Computed properties of PdAu2In6 (C2/m)

This crystal was modelled from PdAu2In6 (Immm; itself a constructed crystal) by rearranging the Pd and Au atoms into a pattern of space group C2/m.

How was it computed?
Structure relaxed by r2SCAN in the program VASP. Relaxed separately: PBEsol (GPAW) and the machine-learned potential PET-OMat-S.

Computing times, on virtual CPUs of a shared AMD EPYC server
Method | k-points | One run
r2SCAN (VASP) | 5×5×4 | not given
r2SCAN (GPAW) | 5×5×4 | 51 min on 8 CPUs
PBEsol (GPAW) | 5×5×4 | 5.8 min on 8 CPUs
PET-OMat-S | n/a | under 1 s on 1 CPU
One run is the wall time to compute the 18-atom cell from scratch, at fixed geometry with those k-points, plus any analysis of its bands, orbitals and charges, which differs between methods.

The density of states is a broadened average over interpolated bands, and can be 20% or more from the value at the Fermi level itself. The k-mesh alone can make changes of about 3% in the density of states, so its trend here is hardly resolved.

Where are the atoms?
data_PdAu2In6
_symmetry_space_group_name_H-M 'C2/m'
_symmetry_Int_Tables_number 12
_cell_length_a 7.98
_cell_length_b 13.783
_cell_length_c 7.996
_cell_angle_alpha 90
_cell_angle_beta 109.6
_cell_angle_gamma 90
loop_
_atom_site_label
_atom_site_fract_x
_atom_site_fract_y
_atom_site_fract_z
Pd1 0 0.3332 0
Au1 0 0.1667 0.5
In1 0.1217 0.3329 0.3653
In2 0.3697 0.3304 0.1195
In3 0.3792 0 0.1192
In4 0.1254 0 0.3724
Au2 0 0 0
Au3 0 0.5 0.5

What does the calculation predict?
Formation energy (eV/atom): r2SCAN gives −0.374, PBEsol gives −0.326, PET-OMat-S gives −0.321
Volume per atom (Å³): r2SCAN gives 23.01, PBEsol gives 22.43, PET-OMat-S gives 24.01
Bulk modulus (GPa): PET-OMat-S gives 58
Density of states within 0.4 eV of E_F (states/eV per atom): r2SCAN gives 0.33, PBEsol gives 0.34

It has no band gap in r2SCAN.

What is known of its stability?
At 0 K, PET-OMat-S finds no imaginary vibration at the zone centre.